Relaxed structures: Ni3In7 with Au on 1 of 6 Ni sites and Bi on 6 of 14 In sites

The cell and atoms relaxed within their starting symmetry. The learned potential PET-MAD chose the sites of any additives.

The crystal (AuBi6In8Ni5), relaxed in r2SCAN:
{"group": "Cm", "cell": {"a": 9.589, "b": 13.502, "c": 8.315, "beta": 123.8}, "sites": [["Au", "2a", 0.382, 0, 0.0348], ["Bi", "2a", 0.1517, 0.5, 0.6711], ["Bi", "2a", 0.483, 0.5, 0.6616], ["Bi", "4b", 0.3373, 0.3326, 0.0153], ["Bi", "4b", 0.3608, 0.1383, 0.7178], ["In", "2a", 0.0148, 0, 0.3305], ["In", "2a", 0.3081, 0, 0.3171], ["In", "4b", 0.1466, 0.1568, 0.9937], ["In", "4b", 0.1564, 0.3705, 0.2707], ["In", "4b", 0.4972, 0.2408, 0.4836], ["Ni", "2a", 0.1902, 0.5, 0.0546], ["Ni", "4b", 0.1647, 0.1755, 0.3313], ["Ni", "4b", 0.322, 0.3318, 0.6525]]}
